Relaxed surfaces of SnNbMn2 (Fm-3m)

Miller indices refer to the conventional cell with roughly a = 6.4 Å. A slab's termination, or an adsorbate's site, needn't be the most stable one. Unless it was free, the lattice is the bulk crystal's, which may come from another functional.

A (110) slab (10 Mn, 5 Nb and 5 Sn atoms, net moment 29.6 μB), relaxed in r2SCAN:
20
Lattice="4.5435 0 0 0 6.4255 0 0 0 23.867" pbc="T T F"
Sn 0 0 7.298
Mn 2.272 1.715 7.345
Mn 2.272 4.71 7.345
Nb 0 3.213 7.497
Nb 2.272 0 9.63
Mn 0 1.61 9.64
Mn 0 4.815 9.64
Sn 2.272 3.213 9.739
Sn 0 0 11.933
Mn 2.272 1.541 11.933
Nb 0 3.213 11.933
Mn 2.272 4.885 11.933
Sn 2.272 3.213 14.128
Nb 2.272 0 14.237
Mn 0 1.61 14.227
Mn 0 4.815 14.227
Nb 0 3.213 16.37
Mn 2.272 1.715 16.522
Mn 2.272 4.71 16.522
Sn 0 0 16.569

A (100) slab (8 Mn, 4 Nb and 4 Sn atoms, net moment 23.2 μB), relaxed in r2SCAN with the first 8 atoms held:
16
Lattice="4.5435 0 0 0 4.5435 0 0 0 26.0246" pbc="T T F"
Mn 2.272 0 10.603
Mn 0 2.272 10.603
Sn 0 0 12.209
Nb 2.272 2.272 12.209
Mn 2.272 0 13.815
Mn 0 2.272 13.815
Nb 0 0 15.422
Sn 2.272 2.272 15.422
Mn 2.272 0 7.343
Mn 0 2.272 7.343
Nb 0 0 8.983
Sn 2.272 2.272 8.969
Mn 2.272 0 17.069
Mn 0 2.272 17.069
Nb 2.272 2.272 18.542
Sn 0 0 18.693

A (210) slab (32 Mn, 16 Nb and 16 Sn atoms, net moment 93.7 μB), relaxed in r2SCAN:
64
Lattice="6.4255 0 0 0 14.3678 0 0 0 26.2742" pbc="T T F"
Mn 1.619 2.248 7.448
Mn 4.807 2.248 7.448
Sn 0 14.35 8.004
Sn 3.213 7.232 8.141
Nb 3.213 0.1 8.185
Nb 0 7.284 8.295
Mn 1.458 5.079 8.706
Mn 4.968 5.079 8.706
Mn 1.749 12.211 8.755
Mn 4.677 12.211 8.755
Sn 0 10.081 9.4
Nb 3.213 9.995 9.506
Nb 0 2.875 9.589
Sn 3.213 3.011 9.606
Mn 1.652 0.719 10.205
Mn 4.773 0.719 10.205
Mn 1.577 7.911 10.318
Mn 4.848 7.911 10.318
Nb 0 12.935 10.908
Sn 0 5.744 11.032
Nb 3.213 5.747 11.008
Sn 3.213 12.944 11.033
Mn 1.622 10.747 11.589
Mn 4.804 10.747 11.589
Mn 1.596 3.618 11.772
Mn 4.829 3.618 11.772
Sn 0 1.42 12.357
Nb 3.213 1.437 12.389
Nb 0 8.641 12.455
Sn 3.213 8.646 12.501
Mn 1.648 6.474 13.135
Mn 4.778 6.474 13.135
Mn 1.565 13.641 13.139
Mn 4.861 13.641 13.139
Sn 0 11.469 13.773
Nb 3.213 11.474 13.819
Nb 0 4.31 13.885
Sn 3.213 4.327 13.917
Mn 1.617 2.129 14.502
Mn 4.809 2.129 14.502
Mn 1.591 9.368 14.686
Mn 4.834 9.368 14.686
Sn 3.213 0.003 15.243
Sn 0 7.171 15.242
Nb 0 0 15.267
Nb 3.213 7.18 15.367
Mn 1.635 12.204 15.956
Mn 4.79 12.204 15.956
Mn 1.561 5.028 16.069
Mn 4.865 5.028 16.069
Sn 0 2.736 16.668
Nb 3.213 2.872 16.685
Nb 0 10.12 16.768
Sn 3.213 10.034 16.874
Mn 1.464 7.904 17.519
Mn 4.961 7.904 17.519
Mn 1.755 0.668 17.568
Mn 4.67 0.668 17.568
Nb 3.213 12.831 17.979
Nb 0 5.647 18.089
Sn 0 12.882 18.133
Sn 3.213 5.765 18.27
Mn 1.594 3.499 18.826
Mn 4.831 3.499 18.826

A (331) slab (28 Mn, 14 Nb and 14 Sn atoms, net moment 81.8 μB), relaxed in r2SCAN:
56
Lattice="9.087 0 0 2.2717 9.9023 0 0 0 25.0987" pbc="T T F"
Sn 2.28 9.749 7.551
Mn 4.645 8.269 7.79
Mn 9.002 8.253 7.791
Nb 6.824 6.666 8.278
Nb 2.276 6.802 8.316
Mn 4.53 5.293 8.415
Mn 9.104 5.263 8.456
Sn 6.781 3.594 8.78
Sn 2.301 3.669 8.87
Mn 4.534 1.908 9.064
Mn 9.096 2.129 9.072
Nb 2.198 0.532 9.62
Nb 6.887 0.528 9.594
Mn 6.817 9.018 9.558
Mn 2.276 8.743 10.15
Sn 4.611 7.318 10.413
Sn 9.025 7.315 10.421
Mn 6.817 5.67 10.701
Mn 2.277 5.779 10.781
Nb 4.551 4.139 11.044
Nb 9.086 4.155 11.066
Mn 6.791 2.576 11.439
Mn 2.299 2.636 11.533
Sn 4.537 0.983 11.718
Sn 9.094 1.1 11.795
Mn 4.499 9.443 12.185
Mn 9.13 9.447 12.169
Nb 6.815 7.836 12.48
Nb 2.272 7.8 12.618
Mn 4.588 6.193 12.914
Mn 9.044 6.189 12.93
Sn 6.808 4.633 13.304
Sn 2.279 4.75 13.381
Mn 4.516 3.097 13.565
Mn 9.111 3.156 13.659
Nb 6.816 1.578 14.032
Nb 2.264 1.594 14.054
Mn 6.81 9.856 14.318
Mn 9.085 0.063 14.397
Sn 4.476 8.318 14.686
Sn 9.149 8.32 14.678
Mn 6.811 6.892 14.949
Nb 4.617 5.2 15.479
Nb 9.016 5.205 15.505
Mn 2.27 6.617 15.541
Mn 6.806 3.604 16.027
Mn 2.282 3.825 16.035
Sn 4.515 2.064 16.229
Sn 9.121 2.139 16.319
Mn 6.798 0.47 16.643
Mn 2.285 0.44 16.683
Nb 6.811 8.834 16.783
Nb 2.263 8.969 16.821
Mn 4.442 7.367 17.309
Mn 9.172 7.382 17.307
Sn 6.807 5.886 17.547
